Computed properties of Sb2AuTe4 (P3m1)

This crystal was modelled from Nb2AgTe4 (P3m1; itself a constructed crystal) by replacing Nb by Sb, then replacing Ag by Au.

How was it computed?
r2SCAN+rVV10: meta-GGA DFT (VASP), gave the structure
HSE06: hybrid DFT (VASP), at the r2SCAN+rVV10 geometry

Computing times, on virtual CPUs of a shared Intel Xeon server
Method | k-points | One run
r2SCAN+rVV10 (VASP) | 11×11×3 | 5.6 min on 16 CPUs
r2SCAN (VASP) | 11×11×3 | 17 min on 2 CPUs
OFR2 (VASP) | 11×11×3 | 4.2 min on 2 CPUs
HSE06 (VASP) | 10×10×2 | 9.7 min on 16 CPUs
One run is the wall time to compute the 7-atom cell from scratch, at fixed geometry with those k-points, plus any analysis of its bands, orbitals and charges, which differs between methods. HSE06 (VASP) takes its exact exchange from every second k-point along each axis.

A machine-learned potential finds that this structure, once disturbed, distorts and gains at least 17 meV per atom. HSE06 tends to make a metal's bands too wide and its moments too large, so a GGA is often nearer to measurement. The density of states is a broadened average over interpolated bands, and can be 20% or more from the value at the Fermi level itself.

Where are the atoms?
The crystal is trigonal (P3m1). Its primitive cell in JSON:
{"lattice_angstrom": [[4.0733, 0.0, 0.0], [-2.0367, 3.5276, 0.0], [0.0, 0.0, 15.247]], "species": ["Sb", "Sb", "Au", "Te", "Te", "Te", "Te"], "fractional": [[0.0, 0.0, 0.257], [0.3333, 0.6667, 0.7038], [0.0, 0.0, 0.009], [0.0, 0.0, 0.5778], [0.0, 0.0, 0.8378], [0.3333, 0.6667, 0.1037], [0.3333, 0.6667, 0.3788]]}

What is known of its stability?
In r2SCAN+rVV10 it is unstable against its elements.

What does the calculation predict?
Property | Method and value
Formation energy (eV/atom) | r2SCAN+rVV10 gives 0.077
Volume per atom (Å³) | r2SCAN+rVV10 gives 31.30
Density of states at E_F (states/eV per atom) | r2SCAN+rVV10 gives 0.46, HSE06 gives 0.38

It has no band gap in r2SCAN+rVV10, and the states at the Fermi level are mainly Te p. It has none in HSE06 either.